Relaxed surfaces of LiSbCu (F-43m)

Miller indices refer to the conventional cell with roughly a = 6.0 Å. A slab's termination, or an adsorbate's site, needn't be the most stable one. Unless it was free, the lattice is the bulk crystal's, which may come from another functional.

A (111) slab (5 Cu, 5 Li and 5 Sb atoms), relaxed in r2SCAN with the first 7 atoms held:
15
Lattice="4.2491 0 0 -2.1245 3.6798 0 0 0 29.892" pbc="T T F"
Cu 0 0 11.477
Li 0 2.453 12.344
Sb 0 0 14.079
Cu 0 2.453 14.946
Li 2.125 1.227 15.813
Sb 0 2.453 17.548
Cu 2.125 1.227 18.415
Sb 0 2.453 7.317
Cu 2.125 1.227 7.926
Li 0 0 8.892
Sb 2.125 1.227 10.581
Li 0 0 19.161
Sb 2.125 1.227 21.139
Cu 0 0 21.679
Li 0 2.453 22.521

A (111) slab (10 Cu, 10 Li and 10 Sb atoms), relaxed in r2SCAN with the first 16 atoms held:
30
Lattice="4.2491 0 0 0 7.3596 0 0 0 31.6267" pbc="T T F"
Sb 0 0 12.344
Sb 2.125 3.68 12.344
Cu 0 2.453 13.211
Cu 2.125 6.133 13.211
Li 2.125 1.227 14.079
Li 0 4.906 14.079
Sb 0 2.453 15.813
Sb 2.125 6.133 15.813
Cu 2.125 1.227 16.681
Cu 0 4.906 16.681
Li 0 0 17.548
Li 2.125 3.68 17.548
Sb 2.125 1.227 19.283
Sb 0 4.906 19.283
Cu 0 0 20.15
Cu 2.125 3.68 20.15
Li 0 0.021 7.31
Sb 2.125 1.214 8.846
Sb 0 4.926 8.935
Cu 2.125 3.676 9.631
Cu 0 0.013 9.763
Li 0 2.468 10.565
Li 2.125 6.13 10.6
Li 2.125 6.131 20.904
Li 0 2.453 20.951
Sb 0 0.018 22.783
Sb 2.125 3.675 22.866
Cu 2.125 6.176 23.368
Cu 0 2.426 23.466
Li 0 4.947 24.252

A (110) slab (7 Cu, 7 Li and 7 Sb atoms), relaxed in r2SCAN:
21
Lattice="4.2491 0 0 0 6.0091 0 0 0 27.0272" pbc="T T F"
Sb 0 2.961 7.127
Li 0 6.006 7.161
Cu 2.125 1.671 7.338
Cu 0 4.463 9.219
Sb 2.125 5.992 9.249
Li 2.125 3.042 9.381
Cu 2.125 1.475 11.391
Sb 0 2.978 11.411
Li 0 5.987 11.356
Li 2.125 2.986 13.514
Cu 0 4.495 13.514
Sb 2.125 6.002 13.514
Cu 2.125 1.475 15.636
Sb 0 2.978 15.616
Li 0 5.987 15.671
Li 2.125 3.042 17.646
Cu 0 4.463 17.808
Sb 2.125 5.992 17.778
Cu 2.125 1.671 19.689
Sb 0 2.961 19.9
Li 0 6.006 19.866

A (331) slab (10 Cu, 10 Li and 10 Sb atoms), relaxed in r2SCAN with the first 12 atoms held:
30
Lattice="4.2491 0 0 2.1245 9.2606 0 0 0 27.3765" pbc="T T F"
Sb 4.249 3.899 11.276
Cu 2.125 2.437 11.62
Li 4.249 0.975 11.965
Sb 2.125 7.311 12.654
Cu 4.249 5.849 12.999
Li 2.125 4.387 13.344
Sb 2.125 1.462 14.033
Cu 0 0 14.378
Li 4.249 7.798 14.722
Sb 4.249 4.874 15.411
Cu 2.125 3.412 15.756
Li 4.249 1.95 16.101
Sb 4.248 2.861 7.238
Cu 2.124 1.673 7.643
Li 2.124 9.233 7.861
Sb 2.123 6.326 8.632
Cu 4.249 4.909 8.747
Li 2.125 3.54 9.309
Sb 2.123 0.494 9.884
Cu 2.125 8.28 10.248
Li 4.249 6.783 10.597
Sb 2.126 8.259 16.79
Cu 4.251 6.798 17.189
Li 2.127 5.389 17.38
Cu 4.252 1.024 18.333
Sb 2.126 2.406 18.32
Li 4.252 8.717 18.865
Sb 4.251 5.896 19.613
Cu 2.127 4.578 19.699
Li 4.251 3.087 20.018

A (100) slab (10 Cu, 10 Li and 10 Sb atoms), relaxed in r2SCAN:
30
Lattice="6.0091 0 0 0 6.0091 0 0 0 29.3027" pbc="T T F"
Cu 1.502 4.507 7.512
Li 5.88 0.127 8.643
Li 3.134 2.877 8.643
Sb 3.037 0.031 8.66
Sb 5.976 2.974 8.66
Cu 1.502 1.502 10.124
Cu 4.507 4.507 10.132
Li 0.008 3.009 11.608
Sb 2.994 3.011 11.648
Sb 0.011 6.002 11.648
Li 2.996 6.004 11.608
Cu 4.507 1.502 13.138
Cu 1.502 4.507 13.148
Li 0.002 0 14.651
Sb 3.005 0 14.651
Li 3.002 3.005 14.651
Sb 6.008 3.005 14.651
Cu 1.502 1.502 16.155
Cu 4.507 4.507 16.165
Sb 0.011 0.007 17.655
Li 2.996 0.005 17.695
Li 0.008 3 17.695
Sb 2.994 2.998 17.655
Cu 4.507 1.502 19.17
Cu 1.502 4.507 19.179
Sb 5.976 3.035 20.643
Sb 3.037 5.979 20.643
Li 3.134 3.132 20.66
Li 5.88 5.882 20.66
Cu 1.502 1.502 21.791
